Relaxed surfaces of LaBN2 (P-1)

Miller indices refer to the conventional cell with roughly a = 6.6 Å, b = 6.9 Å, c = 7.8 Å, alpha = 105.9°, beta = 90.7°, gamma = 115.9°. A slab's termination, or an adsorbate's site, needn't be the most stable one. Unless it was free, the lattice is the bulk crystal's, which may come from another functional.

A (1-10) slab (12 B, 12 La and 24 N atoms), relaxed in r2SCAN:
48
Lattice="7.1914 0 0 -2.1447 7.5166 0 0 0 26.9217" pbc="T T F"
N 6.407 1.794 8.201
B 0.485 2.164 8.745
N 0.714 3.595 9.113
N 1.453 1.08 9.167
La 5.099 3.327 9.175
La 4.02 7.271 9.221
N 2.651 5.245 9.546
B 2.051 3.924 9.581
La 0.494 6.236 9.551
N 3.98 0.732 9.685
B 2.759 1.529 9.653
N 2.872 2.878 10.264
N 5.584 5.552 10.887
N 5.732 3.171 11.581
B -0.858 4.474 11.589
B -1.558 6.833 11.656
N 6.544 0.054 11.757
La 0.798 2.183 11.757
La 3.377 4.881 12.029
La 4.385 1.234 12.121
N 0.44 4.78 12.212
N -0.25 7.268 12.188
B 0.679 6.183 12.594
N 1.813 6.485 13.448
N 2.64 2.771 13.473
B 3.774 3.073 14.327
N 4.703 1.988 14.734
N 4.013 4.477 14.71
La 2.213 0.505 14.8
La 1.076 4.375 14.893
N 0.053 1.686 15.165
La 3.655 7.073 15.165
B 6.01 2.424 15.266
B 5.311 4.782 15.333
N -1.279 6.085 15.341
N 6.06 3.704 16.035
N 1.581 6.378 16.657
N 2.618 1.008 17.237
B 3.838 0.21 17.269
B 2.402 5.332 17.341
La 3.959 3.02 17.37
N 1.802 4.011 17.376
La 0.433 1.985 17.701
La -0.646 5.929 17.747
N 5.144 0.66 17.755
N 3.738 5.661 17.809
B 3.968 7.092 18.177
N -1.954 7.462 18.721

A (1-10) slab (12 B, 12 La and 24 N atoms), relaxed in r2SCAN:
48
Lattice="7.1914 0 0 -2.1447 7.5166 0 0 0 26.3222" pbc="T T F"
N 2.01 4.656 8.109
N 2.242 2.198 8.493
B 2.836 3.545 8.518
B 2.155 5.919 8.776
La 0.969 0.302 8.911
La 0.002 4.058 8.971
N 4.177 3.846 9.144
La 4.344 1.209 9.198
N 3.503 6.424 9.161
N 0.908 6.616 9.18
B 4.402 5.277 9.465
N 6.56 1.852 10.283
N 5.558 5.604 10.323
B 0.503 2.196 11.125
N 0.749 3.619 11.439
N 1.415 1.105 11.54
La 5.025 3.546 11.732
N 3.985 0.908 11.836
La 0.412 6.258 11.773
La 4.041 7.116 11.767
B 2.72 1.59 12.042
B 2.01 3.932 12.137
N 2.598 5.247 12.225
N 2.764 2.846 12.828
N 5.581 5.54 13.494
N 5.747 3.14 14.097
B -0.856 4.454 14.185
B -1.566 6.796 14.28
La 0.742 2.128 14.549
N 4.36 7.478 14.487
La 4.305 1.271 14.556
La 3.32 4.84 14.59
N -0.261 7.281 14.782
N 0.405 4.767 14.884
B 0.651 6.19 15.197
N 2.787 2.782 16
N 1.785 6.534 16.039
B 3.944 3.11 16.857
N 0.247 1.771 17.142
La 4.001 7.177 17.125
N 4.842 1.963 17.161
N 4.169 4.541 17.178
La 2.33 0.567 17.411
La 1.152 4.328 17.352
B 6.191 2.467 17.546
B 5.509 4.841 17.804
N -1.088 6.188 17.829
N -0.856 3.73 18.214

A (1-20) slab (24 B, 24 La and 48 N atoms), relaxed in r2SCAN:
96
Lattice="7.8166 0 0 2.0419 11.7787 0 0 0 28.7403" pbc="T T F"
La 7.82 6.034 8.03
La 4.097 6.083 7.987
N 5.708 4.371 8.81
N 1.716 7.346 8.855
N 6.261 7.464 8.856
B 4.465 3.584 9.104
N 3.231 4.418 9.191
B 5.764 1.454 9.254
N 4.456 2.174 9.33
N 7.038 2.225 9.301
B 6.918 3.655 9.305
La 1.775 2.381 9.381
N 5.795 0.01 9.466
B 2.733 8.189 9.489
B 5.213 8.254 9.507
La 7.875 9.442 9.595
N 1.866 0.03 9.661
B 3.931 10.383 9.677
N 7.983 4.553 9.826
N 2.653 9.597 9.772
N 5.242 9.657 9.779
N 3.993 7.444 9.878
La 3.89 0.228 10.984
La 2.039 5.751 11.015
La 7.65 0.223 11.058
La 5.905 5.778 11.098
N 1.683 1.894 11.985
N 7.84 10.231 12.118
La 3.91 8.662 12.284
N 6.553 8.055 12.386
B 7.865 7.384 12.468
N 9.162 8.071 12.463
B 6.598 9.522 12.523
N 6.366 1.66 12.609
B 9.063 9.538 12.616
B 2.746 2.567 12.68
N 7.862 5.935 12.652
B 5.207 2.479 12.826
N 5.259 3.958 12.84
N 3.987 6.144 12.777
B 3.99 4.702 12.935
N 2.684 4.013 13.033
N 5.528 10.34 13.036
N 3.922 1.79 13.145
La 7.859 3.426 13.206
N 2.266 10.376 13.203
La 1.959 0.04 14.188
La 7.748 11.717 14.158
La 1.918 6.37 14.552
La 5.988 6.471 14.583
La 3.836 2.983 15.534
N 3.654 7.812 15.538
N 7.772 4.62 15.595
N 1.194 2.397 15.707
N 8.208 7.848 15.704
B 7.704 1.708 15.805
N 6.435 2.451 15.9
B 6.487 3.931 15.914
N 7.707 0.265 15.964
N 3.832 0.475 16.088
B 1.131 3.842 16.061
N 5.328 4.749 16.132
B 4.673 8.65 16.124
B 7.138 8.666 16.218
N 4.574 10.117 16.277
B 5.871 10.804 16.273
N 7.183 10.133 16.354
La 2.009 9.526 16.457
N 5.896 7.958 16.623
N 2.194 4.516 16.755
La 5.789 0.632 17.643
La 1.838 0.659 17.726
La 4.044 6.187 17.682
La 7.804 6.181 17.756
N 3.711 1.856 18.914
N 1.926 10.745 18.863
N 8.494 8.531 18.961
N 3.267 8.591 18.968
N 2.011 6.379 19.08
B 1.988 7.805 19.063
La 5.861 8.747 19.145
B 8.523 9.934 19.233
N 5.899 6.399 19.275
B 3.186 9.999 19.251
B 4.776 2.755 19.435
La 2.102 4.028 19.36
N 4.656 4.184 19.44
N 7.238 4.236 19.41
N 0.646 1.992 19.55
B 5.93 4.955 19.487
B 7.229 2.825 19.636
N 5.986 2.038 19.93
N 7.475 10.724 19.885
N 4.203 10.842 19.886
La 3.874 0.376 20.71
La 7.597 0.326 20.753

A (011) slab (18 B, 18 La and 36 N atoms), relaxed in r2SCAN:
72
Lattice="6.614 0 0 -2.9459 11.4109 0 0 0 28.3736" pbc="T T F"
N -0.195 0.776 7.914
La 0.987 2.579 8.455
La 4.28 0.563 8.809
B -2.608 11.358 8.977
N 3.508 2.934 9.051
N -1.084 4.533 9.208
B 4.858 3.274 9.526
N 1.623 0.357 9.61
La 3.21 5.575 9.619
N 3.169 10.291 9.594
B 0.076 4.963 9.991
B 3.972 9.23 10.246
N 0.592 6.268 10.306
N 3.492 7.863 10.275
N 5.463 2.298 10.501
N 0.893 3.836 10.634
B -0.74 10.873 10.626
La 1.186 8.516 10.687
N -1.431 9.631 11.037
B 0.049 2.766 11.231
N 0.589 11.176 11.156
La 2.928 2.319 11.563
N 3.559 5.217 11.858
La 5.962 0.12 11.987
La 4.687 7.385 12.359
N 0.54 2.2 12.455
La 1.12 5.214 12.731
N 0.526 7.744 13.046
B 4.025 4.691 13.109
N 2.494 9.302 13.22
B 1.84 8.031 13.592
La -0.072 10.291 13.604
N 3.179 3.624 13.707
N 5.222 5.16 13.815
N 3.586 1.194 14.062
B 3.639 9.697 14.067
B 4.013 2.547 14.307
N -2.548 11.049 14.312
N 2.43 7.083 14.559
N -2.141 8.62 14.667
La 1.11 1.952 14.77
B -0.802 4.213 14.781
N 5.158 2.941 15.153
N 0.512 4.5 15.328
B 3.627 7.553 15.265
La -0.082 7.03 15.642
N 0.498 10.044 15.918
La 2.965 4.858 16.015
La 4.636 0.713 16.387
N 4.093 7.026 16.516
La -1.89 9.925 16.811
B 0.989 9.477 17.142
N 0.449 1.068 17.217
N 2.469 2.613 17.336
B 1.778 1.37 17.748
La -0.148 3.727 17.686
N 0.145 8.408 17.739
N 2.189 9.945 17.872
B 3.68 3.014 18.127
N 4.16 4.38 18.098
N 0.446 5.975 18.068
B 0.962 7.28 18.383
N 2.361 0.476 18.764
N 4.483 1.952 18.779
La 4.442 6.669 18.754
B 2.794 8.969 18.848
N 2.122 7.711 19.166
N 4.144 9.31 19.323
B 3.646 0.885 19.397
La 6.318 0.269 19.565
La 0.051 9.664 19.919
N 4.179 0.057 20.459

A (01-1) slab (12 B, 12 La and 24 N atoms), relaxed in r2SCAN:
48
Lattice="6.614 0 0 3.1085 8.3475 0 0 0 25.2536" pbc="T T F"
N 2.966 1.374 7.971
La 7.112 7.628 8.021
N 4.97 5.466 8.126
N 6.844 3.605 8.422
La 2.655 4.405 8.433
N 2.951 7.032 8.416
B 6.203 4.868 8.646
La 0.632 1.33 8.72
B 4.329 6.624 8.763
B 3.44 1.626 9.296
N 6.999 5.742 9.643
N 4.584 0.919 9.917
N 4.99 7.293 9.941
N 2.681 2.577 10.142
B 6.109 6.524 10.548
B 5.309 1.704 10.953
B 3.515 3.427 11.026
La 9.055 7.125 10.976
N 3.039 4.779 11.175
N 6.675 1.339 11.261
La 7.251 3.902 11.358
N 4.739 2.888 11.619
La 2.372 0.576 11.944
N 6.49 6.551 11.943
La 4.323 4.93 13.309
N 3.314 7.303 13.311
N 1.956 2.618 13.634
La 6.058 1.604 13.896
N 6.634 4.167 13.993
N 3.656 0.727 14.079
B 3.18 2.079 14.227
B 8.001 3.802 14.3
La 7.362 6.728 14.278
B 3.694 7.33 14.706
N 4.015 2.929 15.112
N 2.111 4.587 15.337
N 4.814 6.561 15.313
N 9.419 8.111 15.611
B 3.256 3.88 15.958
La 6.064 4.176 16.533
B 5.475 7.229 16.491
B 0.493 0.638 16.608
La 4.04 1.101 16.821
N 6.466 1.901 16.831
N 6.853 6.821 16.838
N 1.725 0.04 17.128
La 2.692 6.225 17.232
N 3.73 4.132 17.282
